Relaxed crystal structures

AuGa3(NO2)4(NO3)16 (C2), relaxed in r2SCAN+rVV10:
{"group": "C2", "cell": {"a": 17.829, "b": 11.762, "c": 12.818, "beta": 133.77}, "sites": [["Au", "2a", 0, 0, 0], ["Ga", "2a", 0, 0.492, 0], ["Ga", "2b", 0, 0.2444, 0.5], ["Ga", "2b", 0, 0.7572, 0.5], ["N", "4c", 0.0021, 0.6305, 0.8573], ["N", "4c", 0.0062, 0.8873, 0.3541], ["N", "4c", 0.0103, 0.1594, 0.8476], ["N", "4c", 0.0223, 0.3801, 0.3759], ["N", "4c", 0.1551, 0.5934, 0.6683], ["N", "4c", 0.1588, 0.086, 0.6559], ["N", "4c", 0.1587, 0.8403, 0.1444], ["N", "4c", 0.1632, 0.3391, 0.1656], ["N", "4c", 0.2443, 0.0888, 0.997], ["N", "4c", 0.2439, 0.8137, 0.4976], ["O", "4c", 0.0109, 0.6958, 0.7945], ["O", "4c", 0.0157, 0.9425, 0.2853], ["O", "4c", 0.0382, 0.4429, 0.3197], ["O", "4c", 0.056, 0.2076, 0.8216], ["O", "4c", 0.0601, 0.3791, 0.649], ["O", "4c", 0.0704, 0.8913, 0.6578], ["O", "4c", 0.0723, 0.5538, 0.9446], ["O", "4c", 0.0743, 0.6282, 0.1537], ["O", "4c", 0.0745, 0.1154, 0.9833], ["O", "4c", 0.077, 0.814, 0.4511], ["O", "4c", 0.0828, 0.1475, 0.2324], ["O", "4c", 0.0848, 0.8804, 0.0081], ["O", "4c", 0.0898, 0.3039, 0.47], ["O", "4c", 0.0925, 0.3899, 0.1575], ["O", "4c", 0.0927, 0.6601, 0.663], ["O", "4c", 0.0972, 0.1457, 0.6594], ["O", "4c", 0.1348, 0.077, 0.5406], ["O", "4c", 0.1402, 0.583, 0.5605], ["O", "4c", 0.1543, 0.3455, 0.0626], ["O", "4c", 0.1567, 0.8707, 0.2336], ["O", "4c", 0.2152, 0.9996, 0.9604], ["O", "4c", 0.2203, 0.7762, 0.164], ["O", "4c", 0.2237, 0.5463, 0.7839], ["O", "4c", 0.2279, 0.6787, 0.9741], ["O", "4c", 0.2321, 0.2889, 0.2783], ["O", "4c", 0.2346, 0.0437, 0.7697], ["O", "4c", 0.2351, 0.72, 0.4776], ["O", "4c", 0.2467, 0.4076, 0.4848]]}

Ga3Tc(NO2)4(NO3)16 (I-4), relaxed in r2SCAN+rVV10:
{"group": "I-4", "cell": {"a": 12.695, "c": 11.772}, "sites": [["Ga", "2a", 0, 0, 0], ["Ga", "2b", 0, 0, 0.5], ["Ga", "2c", 0, 0.5, 0.25], ["Tc", "2d", 0, 0.5, 0.75], ["N", "8g", 0.0024, 0.1577, 0.6493], ["N", "8g", 0.01, 0.1576, 0.1482], ["N", "8g", 0.0149, 0.3422, 0.3992], ["N", "8g", 0.0177, 0.3507, 0.8977], ["N", "8g", 0.2479, 0.2493, 0.6631], ["O", "8g", 0.0142, 0.7324, 0.4543], ["O", "8g", 0.0284, 0.2768, 0.9606], ["O", "8g", 0.0389, 0.2309, 0.7021], ["O", "8g", 0.0486, 0.2313, 0.1983], ["O", "8g", 0.0602, 0.6057, 0.3419], ["O", "8g", 0.0712, 0.0981, 0.5925], ["O", "8g", 0.0709, 0.6162, 0.8588], ["O", "8g", 0.0766, 0.0957, 0.0908], ["O", "8g", 0.0836, 0.8658, 0.1451], ["O", "8g", 0.0907, 0.867, 0.6433], ["O", "8g", 0.0939, 0.5942, 0.6413], ["O", "8g", 0.1054, 0.3752, 0.3902], ["O", "8g", 0.2454, 0.2506, 0.7579], ["O", "8g", 0.2474, 0.7504, 0.4319]]}

Ga3Ir(NO2)4(NO3)16 (P1), relaxed in r2SCAN+rVV10:
{"group": "P1", "cell": {"a": 10.633, "b": 11.109, "c": 11.068, "alpha": 63.3, "beta": 106.42, "gamma": 72.52}, "sites": [["Ir", "1a", 0.0047, 0.9925, -0.0066], ["Ga", "1a", 0.4997, 0.2624, 0.2333], ["Ga", "1a", -0.0029, 0.5078, 0.4928], ["Ga", "1a", 0.4997, 0.7664, 0.7335], ["N", "1a", 0.5062, 0.3412, 0.6675], ["N", "1a", 0.1599, 0.8521, 0.3101], ["N", "1a", 0.6565, 0.2498, 0.1069], ["N", "1a", 0.8402, 0.3477, 0.4851], ["N", "1a", 0.3418, 0.5478, 0.0914], ["N", "1a", 0.008, 0.5752, 0.9201], ["N", "1a", 0.649, 0.1194, 0.5501], ["N", "1a", 0.1485, 0.5009, 0.361], ["N", "1a", 0.3493, 0.6014, 0.7357], ["N", "1a", 0.8346, 0.7941, 0.3343], ["N", "1a", 0.4975, 0.8251, 0.1628], ["N", "1a", 0.1616, 0.3552, 0.81], ["N", "1a", 0.667, 0.7621, 0.6179], ["N", "1a", 0.8287, 0.8601, 0.9796], ["N", "1a", 0.3298, 0.053, 0.5756], ["N", "1a", 0, 0.0681, 0.4203], ["N", "1a", 0.6484, 0.6099, 0.0507], ["N", "1a", 0.1429, 1.0008, 0.8427], ["N", "1a", 0.3505, 0.0955, 0.2344], ["N", "1a", 0.8489, 0.3162, 0.8368], ["O", "1a", 0.4893, 0.4404, 0.5597], ["O", "1a", 0.5169, 0.245, 0.7731], ["O", "1a", 0.5211, 0.7336, 0.9243], ["O", "1a", 0.1997, 0.4435, 0.5078], ["O", "1a", 0.4742, 0.602, 0.737], ["O", "1a", 0.7916, 0.2405, 0.8064], ["O", "1a", 0.5136, 0.3194, 0.0279], ["O", "1a", 0.7538, 0.4379, 0.4963], ["O", "1a", 0.4838, 0.4856, 0.1621], ["O", "1a", 0.2336, 0.7585, 0.2921], ["O", "1a", 0.6783, 0.6055, 0.1678], ["O", "1a", 0.2307, 0.4936, 0.3069], ["O", "1a", 0.3162, 0.5206, 0.7023], ["O", "1a", 0.7749, 0.4552, 0.7692], ["O", "1a", 0.0105, 0.6642, 0.8205], ["O", "1a", 0.0017, 0.4885, 1.0181], ["O", "1a", 0.0311, 0.9747, 0.1891], ["O", "1a", 0.7068, 0.7162, 0.7608], ["O", "1a", 0.9416, 0.7945, 0.973], ["O", "1a", 0.2954, 0.4495, 0.0998], ["O", "1a", 0.0057, 0.5628, 0.2856], ["O", "1a", 0.2777, 0.6795, 0.7681], ["O", "1a", 0.9762, 0.7337, 0.4129], ["O", "1a", 0.7287, 0.0155, 0.5483], ["O", "1a", 0.1951, 0.8414, 0.4305], ["O", "1a", 0.7563, 0.7521, 0.5723], ["O", "1a", 0.7268, 0.8314, 0.9696], ["O", "1a", 0.2539, 0.6833, 0.0227], ["O", "1a", 0.5017, 0.92, 0.07], ["O", "1a", 0.4899, 0.7325, 0.2542], ["O", "1a", 0.5232, 0.2397, 0.4204], ["O", "1a", 0.1935, 0.9834, 0.9747], ["O", "1a", 0.4759, 0.0976, 0.2391], ["O", "1a", 0.7907, 0.6916, 0.3556], ["O", "1a", 0.527, 0.8155, 0.537], ["O", "1a", 0.8234, 0.9686, 0.0001], ["O", "1a", 0.4695, -0.0019, 0.6556], ["O", "1a", 0.2374, 0.2558, 0.8009], ["O", "1a", 0.6743, 0.122, 0.6631], ["O", "1a", 0.2116, 1.001, 0.7746], ["O", "1a", 0.3246, 0.0081, 0.2073], ["O", "1a", 0.7459, 0.9306, 0.2477], ["O", "1a", -0.0023, 0.1637, 0.3218], ["O", "1a", 0.0008, -0.0267, 0.5183], ["O", "1a", 0.0312, 0.4767, 0.6851], ["O", "1a", 0.7049, 0.1908, 0.254], ["O", "1a", 0.9729, 0.34, 0.5074], ["O", "1a", 0.2936, 0.9467, 0.589], ["O", "1a", 0.0096, 0.0163, 0.7982], ["O", "1a", 0.2723, 0.1781, 0.2586], ["O", "1a", 0.986, 0.2362, 0.941], ["O", "1a", 0.7246, 0.5103, 0.0417], ["O", "1a", 0.1937, 0.3539, 0.9255], ["O", "1a", 0.7413, 0.2367, 0.0563], ["O", "1a", 0.8176, 0.2596, 0.4568], ["O", "1a", 0.2351, 0.1875, 0.4943]]}

NiGa3(NO2)4(NO3)16 (P1), relaxed in r2SCAN+rVV10:
{"group": "P1", "cell": {"a": 10.465, "b": 11.192, "c": 11.109, "alpha": 62.23, "beta": 106.07, "gamma": 73.67}, "sites": [["Ni", "1a", -0.0246, 1.0194, -0.0203], ["Ga", "1a", 0.5004, 0.2572, 0.2395], ["Ga", "1a", -0.008, 0.5135, 0.4903], ["Ga", "1a", 0.4984, 0.7635, 0.7369], ["N", "1a", 0.4908, 0.3379, 0.6628], ["N", "1a", 0.1475, 0.8565, 0.3088], ["N", "1a", 0.6601, 0.2497, 0.1128], ["N", "1a", 0.8394, 0.3486, 0.4819], ["N", "1a", 0.35, 0.5396, 0.0949], ["N", "1a", 0.0077, 0.5704, 0.9285], ["N", "1a", 0.652, 0.114, 0.5567], ["N", "1a", 0.1507, 0.5055, 0.3613], ["N", "1a", 0.3481, 0.597, 0.7351], ["N", "1a", 0.8306, 0.7952, 0.3349], ["N", "1a", 0.4851, 0.8236, 0.1667], ["N", "1a", 0.1516, 0.3596, 0.81], ["N", "1a", 0.6647, 0.7593, 0.6168], ["N", "1a", 0.8577, 0.8543, 0.9799], ["N", "1a", 0.3386, 0.046, 0.5896], ["N", "1a", 0.0067, 0.0633, 0.4227], ["N", "1a", 0.6512, 0.6113, 0.0557], ["N", "1a", 0.1413, 1.0078, 0.8595], ["N", "1a", 0.3451, 0.0938, 0.2365], ["N", "1a", 0.848, 0.3037, 0.8441], ["O", "1a", 0.4884, 0.4345, 0.5633], ["O", "1a", 0.4948, 0.2397, 0.7624], ["O", "1a", 0.524, 0.7308, 0.9278], ["O", "1a", 0.1968, 0.4454, 0.5083], ["O", "1a", 0.4733, 0.6019, 0.7359], ["O", "1a", 0.7829, 0.2256, 0.8306], ["O", "1a", 0.5172, 0.3193, 0.0318], ["O", "1a", 0.7593, 0.4265, 0.5077], ["O", "1a", 0.4932, 0.4734, 0.1704], ["O", "1a", 0.2242, 0.752, 0.3077], ["O", "1a", 0.6795, 0.613, 0.1686], ["O", "1a", 0.239, 0.4912, 0.3135], ["O", "1a", 0.3172, 0.5146, 0.7034], ["O", "1a", 0.7798, 0.4407, 0.775], ["O", "1a", 0.0073, 0.6669, 0.8307], ["O", "1a", 0.002, 0.48, 1.0262], ["O", "1a", 0.0217, 0.9726, 0.1859], ["O", "1a", 0.707, 0.7018, 0.7627], ["O", "1a", 0.9859, 0.8316, 0.9848], ["O", "1a", 0.2977, 0.4441, 0.1044], ["O", "1a", 0.0079, 0.5763, 0.2801], ["O", "1a", 0.2743, 0.6724, 0.7668], ["O", "1a", 0.9728, 0.7349, 0.415], ["O", "1a", 0.7314, 0.0097, 0.5574], ["O", "1a", 0.1816, 0.8582, 0.4233], ["O", "1a", 0.7549, 0.7499, 0.5705], ["O", "1a", 0.7969, 0.7832, 0.961], ["O", "1a", 0.2674, 0.675, 0.0218], ["O", "1a", 0.4878, 0.9194, 0.0714], ["O", "1a", 0.4831, 0.7273, 0.2623], ["O", "1a", 0.5241, 0.2295, 0.4281], ["O", "1a", 0.1891, 0.9486, 1.0046], ["O", "1a", 0.4711, 0.098, 0.2387], ["O", "1a", 0.7849, 0.6935, 0.3534], ["O", "1a", 0.5225, 0.8226, 0.5346], ["O", "1a", 0.8013, 0.9588, -0.004], ["O", "1a", 0.4808, -0.0132, 0.666], ["O", "1a", 0.2279, 0.2578, 0.8063], ["O", "1a", 0.6793, 0.1207, 0.6667], ["O", "1a", 0.2265, 0.9963, 0.8071], ["O", "1a", 0.3165, 0.0088, 0.2082], ["O", "1a", 0.7433, 0.9304, 0.2495], ["O", "1a", 0.0035, 0.162, 0.3243], ["O", "1a", 0.0009, -0.0264, 0.5209], ["O", "1a", 0.0242, 0.4794, 0.6831], ["O", "1a", 0.7064, 0.185, 0.2605], ["O", "1a", 0.9679, 0.3513, 0.4925], ["O", "1a", 0.2942, 0.9443, 0.6019], ["O", "1a", -0.0023, 0.0772, 0.7799], ["O", "1a", 0.269, 0.1728, 0.2638], ["O", "1a", 0.989, 0.2203, 0.9377], ["O", "1a", 0.7285, 0.5096, 0.052], ["O", "1a", 0.1814, 0.3613, 0.9233], ["O", "1a", 0.7479, 0.241, 0.0636], ["O", "1a", 0.8133, 0.2658, 0.4486], ["O", "1a", 0.2493, 0.18, 0.5128]]}

Ga3Ir(NO2)4(NO3)16 (P1), relaxed in r2SCAN:
{"group": "P1", "cell": {"a": 11.215, "b": 10.959, "c": 10.799, "alpha": 67.56, "beta": 107.4, "gamma": 72.79}, "sites": [["Ir", "1a", -0.017, 1.0009, -0.0096], ["Ga", "1a", 0.4969, 0.2304, 0.2663], ["Ga", "1a", -0.0021, 0.4892, 0.5085], ["Ga", "1a", 0.5066, 0.7458, 0.7583], ["N", "1a", 0.4831, 0.3916, 0.5967], ["N", "1a", 0.1498, 0.8403, 0.3074], ["N", "1a", 0.6624, 0.2273, 0.119], ["N", "1a", 0.8629, 0.3494, 0.496], ["N", "1a", 0.3347, 0.5384, 0.1068], ["N", "1a", 0.0094, 0.6626, 0.8351], ["N", "1a", 0.6404, 0.1074, 0.5447], ["N", "1a", 0.1605, 0.4783, 0.3578], ["N", "1a", 0.3765, 0.5782, 0.7539], ["N", "1a", 0.8353, 0.8, 0.3509], ["N", "1a", 0.4872, 0.9238, 0.0721], ["N", "1a", 0.1339, 0.3651, 0.7883], ["N", "1a", 0.6704, 0.7403, 0.6195], ["N", "1a", 0.8386, 0.8639, 0.9955], ["N", "1a", 0.3333, 0.0414, 0.6027], ["N", "1a", -0.0043, 0.1547, 0.3301], ["N", "1a", 0.6387, 0.6078, 0.0595], ["N", "1a", 0.1615, 0.982, 0.8577], ["N", "1a", 0.3608, 0.0905, 0.2519], ["N", "1a", 0.8382, 0.305, 0.8555], ["O", "1a", 0.4808, 0.4965, 0.5205], ["O", "1a", 0.4896, 0.285, 0.6753], ["O", "1a", 0.5358, 0.7421, 0.9409], ["O", "1a", 0.158, 0.4823, 0.4787], ["O", "1a", 0.4824, 0.5941, 0.7297], ["O", "1a", 0.7633, 0.2618, 0.7915], ["O", "1a", 0.5556, 0.2524, 0.0184], ["O", "1a", 0.8512, 0.424, 0.5615], ["O", "1a", 0.4425, 0.5301, 0.1886], ["O", "1a", 0.1699, 0.7817, 0.23], ["O", "1a", 0.6713, 0.5938, 0.1828], ["O", "1a", 0.2753, 0.444, 0.36], ["O", "1a", 0.3423, 0.4944, 0.7233], ["O", "1a", 0.8044, 0.4319, 0.826], ["O", "1a", 0.0081, 0.7571, 0.7439], ["O", "1a", 0.0069, 0.5693, 0.9237], ["O", "1a", 0.0458, 0.9714, 0.233], ["O", "1a", 0.6718, 0.7384, 0.7445], ["O", "1a", 0.9534, 0.8265, 0.9815], ["O", "1a", 0.3369, 0.4157, 0.1087], ["O", "1a", 0.0515, 0.5089, 0.2561], ["O", "1a", 0.3238, 0.6494, 0.8044], ["O", "1a", 0.9394, 0.7937, 0.4369], ["O", "1a", 0.6496, 0.0294, 0.4838], ["O", "1a", 0.2233, 0.778, 0.4426], ["O", "1a", 0.7812, 0.7129, 0.6145], ["O", "1a", 0.7695, 0.7998, 0.996], ["O", "1a", 0.2222, 0.6517, 0.02], ["O", "1a", 0.4957, 1.0092, -0.0183], ["O", "1a", 0.4804, 0.8379, 0.1634], ["O", "1a", 0.5514, 0.2484, 0.449], ["O", "1a", 0.1617, 0.9879, 0.9772], ["O", "1a", 0.447, 0.1011, 0.1944], ["O", "1a", 0.8428, 0.6769, 0.3499], ["O", "1a", 0.5587, 0.7705, 0.5214], ["O", "1a", 0.8104, 0.9805, 0.0081], ["O", "1a", 0.4446, 0.0312, 0.6819], ["O", "1a", 0.1466, 0.2867, 0.7279], ["O", "1a", 0.7055, 0.0606, 0.6775], ["O", "1a", 0.2705, 0.9605, 0.8481], ["O", "1a", 0.298, 0.0214, 0.2375], ["O", "1a", 0.7217, 0.9114, 0.2614], ["O", "1a", 0.0069, 0.2368, 0.2396], ["O", "1a", -0.012, 0.0758, 0.4265], ["O", "1a", 0.0526, 0.5078, 0.6902], ["O", "1a", 0.6581, 0.2274, 0.2404], ["O", "1a", 0.9489, 0.3588, 0.4381], ["O", "1a", 0.335, 0.9182, 0.6063], ["O", "1a", 0.0523, -0.0011, 0.7658], ["O", "1a", 0.3516, 0.1604, 0.3218], ["O", "1a", 0.9658, 0.201, 0.9642], ["O", "1a", 0.6891, 0.5135, 0.0299], ["O", "1a", 0.1886, 0.3181, 0.9217], ["O", "1a", 0.7754, 0.2028, 0.118], ["O", "1a", 0.803, 0.2769, 0.4867], ["O", "1a", 0.2213, 0.154, 0.5202]]}

Ga3W(NO2)4(NO3)16 (P1), relaxed in r2SCAN:
{"group": "P1", "cell": {"a": 11.415, "b": 11.094, "c": 10.91, "alpha": 67.57, "beta": 107.66, "gamma": 72.1}, "sites": [["W", "1a", -0.0002, 1.0014, -0.0024], ["Ga", "1a", 0.4968, 0.2406, 0.2482], ["Ga", "1a", -0.0026, 0.4898, 0.5186], ["Ga", "1a", 0.5032, 0.7829, 0.7263], ["N", "1a", 0.4798, 0.356, 0.6226], ["N", "1a", 0.1478, 0.8451, 0.2885], ["N", "1a", 0.6413, 0.2358, 0.1047], ["N", "1a", 0.8474, 0.3741, 0.4876], ["N", "1a", 0.332, 0.5424, 0.102], ["N", "1a", 0.0193, 0.6624, 0.8357], ["N", "1a", 0.6484, 0.1109, 0.5532], ["N", "1a", 0.158, 0.5, 0.3676], ["N", "1a", 0.3911, 0.5913, 0.7486], ["N", "1a", 0.8451, 0.8011, 0.3577], ["N", "1a", 0.5284, 0.8517, 0.1688], ["N", "1a", 0.1448, 0.3584, 0.7973], ["N", "1a", 0.6817, 0.7445, 0.6396], ["N", "1a", 0.8468, 0.8689, 0.9932], ["N", "1a", 0.336, 0.0483, 0.5869], ["N", "1a", -0.0464, 0.196, 0.3166], ["N", "1a", 0.6091, 0.6444, 0.0378], ["N", "1a", 0.131, 1.0007, 0.8404], ["N", "1a", 0.3543, 0.0872, 0.2542], ["N", "1a", 0.8743, 0.2875, 0.8751], ["O", "1a", 0.5187, 0.4308, 0.5677], ["O", "1a", 0.4529, 0.2717, 0.6849], ["O", "1a", 0.5218, 0.7738, 0.9108], ["O", "1a", 0.16, 0.4751, 0.4975], ["O", "1a", 0.4832, 0.6234, 0.7124], ["O", "1a", 0.8172, 0.2148, 0.8362], ["O", "1a", 0.5255, 0.2558, 0.0246], ["O", "1a", 0.8496, 0.4322, 0.5692], ["O", "1a", 0.4417, 0.5295, 0.1813], ["O", "1a", 0.1671, 0.8015, 0.1975], ["O", "1a", 0.6319, 0.6473, 0.1544], ["O", "1a", 0.2718, 0.4694, 0.3705], ["O", "1a", 0.3664, 0.5026, 0.7207], ["O", "1a", 0.8163, 0.4172, 0.8263], ["O", "1a", 0.012, 0.7569, 0.7402], ["O", "1a", 0.0189, 0.5698, 0.9253], ["O", "1a", 0.0399, 0.9751, 0.2124], ["O", "1a", 0.7024, 0.7136, 0.7743], ["O", "1a", 0.9527, 0.8375, 0.9678], ["O", "1a", 0.328, 0.4216, 0.1085], ["O", "1a", 0.0472, 0.5509, 0.2578], ["O", "1a", 0.3385, 0.651, 0.8059], ["O", "1a", 0.9538, 0.7883, 0.4399], ["O", "1a", 0.7063, 0.0105, 0.5361], ["O", "1a", 0.2205, 0.7746, 0.4212], ["O", "1a", 0.7785, 0.7147, 0.6133], ["O", "1a", 0.7746, 0.8115, 0.9883], ["O", "1a", 0.2217, 0.6588, 0.0134], ["O", "1a", 0.4866, 0.9472, 0.0521], ["O", "1a", 0.5558, 0.7769, 0.2887], ["O", "1a", 0.5355, 0.2341, 0.4335], ["O", "1a", 0.1841, 0.9777, 0.9752], ["O", "1a", 0.4644, 0.0885, 0.2343], ["O", "1a", 0.8431, 0.6795, 0.3631], ["O", "1a", 0.5546, 0.8065, 0.5436], ["O", "1a", 0.8303, 0.9727, 0.0238], ["O", "1a", 0.4678, 0.0039, 0.6548], ["O", "1a", 0.1457, 0.2833, 0.7344], ["O", "1a", 0.6838, 0.109, 0.6714], ["O", "1a", 0.1924, 0.9932, 0.7712], ["O", "1a", 0.3171, 0.003, 0.2315], ["O", "1a", 0.7346, 0.9161, 0.2675], ["O", "1a", 0.0044, 0.239, 0.2399], ["O", "1a", -0.0073, 0.0807, 0.4259], ["O", "1a", 0.0627, 0.5018, 0.7024], ["O", "1a", 0.6596, 0.2281, 0.2347], ["O", "1a", 0.9331, 0.3815, 0.4322], ["O", "1a", 0.3088, 0.942, 0.59], ["O", "1a", 0.0004, 0.0313, 0.7926], ["O", "1a", 0.3027, 0.1701, 0.293], ["O", "1a", 1.0047, 0.1979, 0.9764], ["O", "1a", 0.6609, 0.5336, 0.0342], ["O", "1a", 0.2104, 0.3079, 0.9298], ["O", "1a", 0.7363, 0.2239, 0.0756], ["O", "1a", 0.7752, 0.3191, 0.4634], ["O", "1a", 0.2466, 0.1728, 0.5283]]}

Ga3Rh(NO2)4(NO3)16 (P1), relaxed in r2SCAN+rVV10:
{"group": "P1", "cell": {"a": 10.586, "b": 11.081, "c": 11.028, "alpha": 64.14, "beta": 106.6, "gamma": 73.04}, "sites": [["Rh", "1a", -0.0061, 1.0108, -0.0145], ["Ga", "1a", 0.5022, 0.261, 0.2297], ["Ga", "1a", -0.0075, 0.5136, 0.4928], ["Ga", "1a", 0.5043, 0.7716, 0.7318], ["N", "1a", 0.4816, 0.3524, 0.6401], ["N", "1a", 0.1584, 0.8492, 0.3113], ["N", "1a", 0.6629, 0.2493, 0.1068], ["N", "1a", 0.8351, 0.3535, 0.4785], ["N", "1a", 0.347, 0.544, 0.0912], ["N", "1a", 0.0179, 0.5605, 0.9397], ["N", "1a", 0.6489, 0.128, 0.5421], ["N", "1a", 0.1358, 0.5034, 0.3517], ["N", "1a", 0.3574, 0.603, 0.7338], ["N", "1a", 0.8312, 0.7942, 0.3324], ["N", "1a", 0.4905, 0.8237, 0.1613], ["N", "1a", 0.1553, 0.3575, 0.8086], ["N", "1a", 0.6785, 0.7671, 0.6239], ["N", "1a", 0.8299, 0.8911, 0.9868], ["N", "1a", 0.3348, 0.0546, 0.5807], ["N", "1a", 0.0074, 0.0633, 0.4221], ["N", "1a", 0.6501, 0.6182, 0.0467], ["N", "1a", 0.1334, 1.0098, 0.8403], ["N", "1a", 0.3526, 0.0919, 0.2366], ["N", "1a", 0.8439, 0.3308, 0.8357], ["O", "1a", 0.4698, 0.447, 0.5346], ["O", "1a", 0.4928, 0.2571, 0.7449], ["O", "1a", 0.5269, 0.7426, 0.9218], ["O", "1a", 0.1896, 0.4532, 0.4968], ["O", "1a", 0.4794, 0.6091, 0.729], ["O", "1a", 0.745, 0.311, 0.7721], ["O", "1a", 0.5209, 0.3176, 0.026], ["O", "1a", 0.7454, 0.443, 0.4874], ["O", "1a", 0.4878, 0.4866, 0.1586], ["O", "1a", 0.2351, 0.7531, 0.2991], ["O", "1a", 0.6795, 0.6133, 0.1644], ["O", "1a", 0.2166, 0.4908, 0.2961], ["O", "1a", 0.3233, 0.5219, 0.6999], ["O", "1a", 0.8297, 0.4523, 0.815], ["O", "1a", 0.0171, 0.6512, 0.8397], ["O", "1a", 0.0113, 0.4773, 1.0388], ["O", "1a", 0.031, 0.9683, 0.1915], ["O", "1a", 0.7123, 0.7273, 0.7639], ["O", "1a", 0.9678, 0.8227, 1.0173], ["O", "1a", 0.3016, 0.4439, 0.0998], ["O", "1a", -0.0059, 0.5632, 0.2807], ["O", "1a", 0.2891, 0.6771, 0.7717], ["O", "1a", 0.9724, 0.7358, 0.4094], ["O", "1a", 0.7273, 0.0243, 0.5396], ["O", "1a", 0.1889, 0.8449, 0.4296], ["O", "1a", 0.7711, 0.7548, 0.5821], ["O", "1a", 0.7463, 0.8383, 0.98], ["O", "1a", 0.2581, 0.6766, 0.0249], ["O", "1a", 0.4956, 0.9188, 0.0713], ["O", "1a", 0.4826, 0.7305, 0.25], ["O", "1a", 0.5228, 0.2437, 0.4145], ["O", "1a", 0.193, 0.9679, 0.9817], ["O", "1a", 0.4741, 0.099, 0.2311], ["O", "1a", 0.7854, 0.6926, 0.3595], ["O", "1a", 0.5397, 0.8181, 0.5406], ["O", "1a", 0.7917, 1.0241, -0.0368], ["O", "1a", 0.473, 0.0054, 0.6583], ["O", "1a", 0.2262, 0.2602, 0.7945], ["O", "1a", 0.6754, 0.1344, 0.6534], ["O", "1a", 0.2031, 1.0045, 0.7732], ["O", "1a", 0.3259, 0.0017, 0.2142], ["O", "1a", 0.7452, 0.9286, 0.2418], ["O", "1a", 0.0058, 0.1568, 0.3238], ["O", "1a", 0.0039, -0.0252, 0.52], ["O", "1a", 0.0346, 0.4855, 0.6851], ["O", "1a", 0.7072, 0.1889, 0.2531], ["O", "1a", 0.9701, 0.3446, 0.5098], ["O", "1a", 0.3007, 0.9467, 0.5924], ["O", "1a", -0.0092, 0.0556, 0.7827], ["O", "1a", 0.2786, 0.1734, 0.2646], ["O", "1a", 0.9809, 0.211, 0.9372], ["O", "1a", 0.723, 0.5191, 0.0356], ["O", "1a", 0.1851, 0.3482, 0.9288], ["O", "1a", 0.7507, 0.2385, 0.0591], ["O", "1a", 0.8146, 0.2669, 0.4453], ["O", "1a", 0.2386, 0.1858, 0.5025]]}

Ga3Re(NO2)4(NO3)16 (P1), relaxed in r2SCAN+rVV10:
{"group": "P1", "cell": {"a": 11.003, "b": 10.665, "c": 10.798, "alpha": 66.16, "beta": 107.41, "gamma": 73.89}, "sites": [["Re", "1a", 0.0005, 0.9994, 0.0006], ["Ga", "1a", 0.5045, 0.2514, 0.26], ["Ga", "1a", 0.0036, 0.4898, 0.5054], ["Ga", "1a", 0.4988, 0.7763, 0.7222], ["N", "1a", 0.4723, 0.3641, 0.6281], ["N", "1a", 0.1597, 0.8457, 0.2927], ["N", "1a", 0.668, 0.2352, 0.1136], ["N", "1a", 0.851, 0.3569, 0.4905], ["N", "1a", 0.352, 0.5504, 0.1114], ["N", "1a", 0.0415, 0.6272, 0.8586], ["N", "1a", 0.6503, 0.0973, 0.5608], ["N", "1a", 0.1573, 0.4911, 0.3426], ["N", "1a", 0.3796, 0.5746, 0.7451], ["N", "1a", 0.8416, 0.8101, 0.3465], ["N", "1a", 0.5217, 0.8569, 0.1695], ["N", "1a", 0.1583, 0.357, 0.7814], ["N", "1a", 0.6666, 0.7487, 0.6182], ["N", "1a", 0.8514, 0.8527, 1.0121], ["N", "1a", 0.3179, 0.0481, 0.5751], ["N", "1a", -0.019, 0.1897, 0.3117], ["N", "1a", 0.6217, 0.631, 0.0381], ["N", "1a", 0.1234, 1.0021, 0.8329], ["N", "1a", 0.3467, 0.098, 0.2396], ["N", "1a", 0.8634, 0.2935, 0.8643], ["O", "1a", 0.5106, 0.4451, 0.5665], ["O", "1a", 0.4526, 0.261, 0.6788], ["O", "1a", 0.5152, 0.7593, 0.9098], ["O", "1a", 0.1564, 0.501, 0.4622], ["O", "1a", 0.4837, 0.6002, 0.7235], ["O", "1a", 0.8118, 0.2087, 0.8334], ["O", "1a", 0.5567, 0.2607, 0.0173], ["O", "1a", 0.8511, 0.4215, 0.5665], ["O", "1a", 0.4674, 0.517, 0.2119], ["O", "1a", 0.1742, 0.8009, 0.2003], ["O", "1a", 0.6484, 0.6336, 0.1547], ["O", "1a", 0.2706, 0.4644, 0.3391], ["O", "1a", 0.3556, 0.4802, 0.7159], ["O", "1a", 0.7999, 0.4279, 0.808], ["O", "1a", -0.0181, 0.7602, 0.7598], ["O", "1a", 0.0093, 0.546, 0.9424], ["O", "1a", 0.0489, 0.9784, 0.2162], ["O", "1a", 0.6963, 0.7199, 0.7556], ["O", "1a", 0.9625, 0.8195, 0.9916], ["O", "1a", 0.3402, 0.4342, 0.0994], ["O", "1a", 0.0474, 0.5103, 0.2495], ["O", "1a", 0.314, 0.6406, 0.7902], ["O", "1a", 0.953, 0.8044, 0.4205], ["O", "1a", 0.7009, 0.0127, 0.5203], ["O", "1a", 0.2362, 0.7737, 0.4267], ["O", "1a", 0.7565, 0.716, 0.5809], ["O", "1a", 0.7754, 0.793, 1.0089], ["O", "1a", 0.2514, 0.6766, 0.0244], ["O", "1a", 0.483, 0.951, 0.0494], ["O", "1a", 0.5507, 0.7677, 0.2882], ["O", "1a", 0.536, 0.2324, 0.4497], ["O", "1a", 0.1815, 0.9873, 0.9641], ["O", "1a", 0.4633, 0.1013, 0.2299], ["O", "1a", 0.8421, 0.6832, 0.3509], ["O", "1a", 0.5316, 0.8126, 0.5296], ["O", "1a", 0.8345, 0.9641, 0.0388], ["O", "1a", 0.4487, 0.0112, 0.6482], ["O", "1a", 0.1572, 0.2808, 0.7151], ["O", "1a", 0.692, 0.0718, 0.6896], ["O", "1a", 0.1795, 0.9964, 0.7558], ["O", "1a", 0.3089, 0.0129, 0.2084], ["O", "1a", 0.7249, 0.9241, 0.264], ["O", "1a", -0.009, 0.2786, 0.2203], ["O", "1a", -0.0215, 0.0987, 0.4089], ["O", "1a", 0.069, 0.5027, 0.6882], ["O", "1a", 0.6716, 0.2333, 0.2383], ["O", "1a", 0.9352, 0.3696, 0.4275], ["O", "1a", 0.2948, 0.9335, 0.5807], ["O", "1a", -0.0088, 0.0271, 0.7954], ["O", "1a", 0.2882, 0.178, 0.2799], ["O", "1a", 0.998, 0.2079, 0.9671], ["O", "1a", 0.6839, 0.5224, 0.0304], ["O", "1a", 0.2334, 0.3017, 0.9142], ["O", "1a", 0.7802, 0.2113, 0.1063], ["O", "1a", 0.7824, 0.2895, 0.4756], ["O", "1a", 0.2214, 0.176, 0.5064]]}
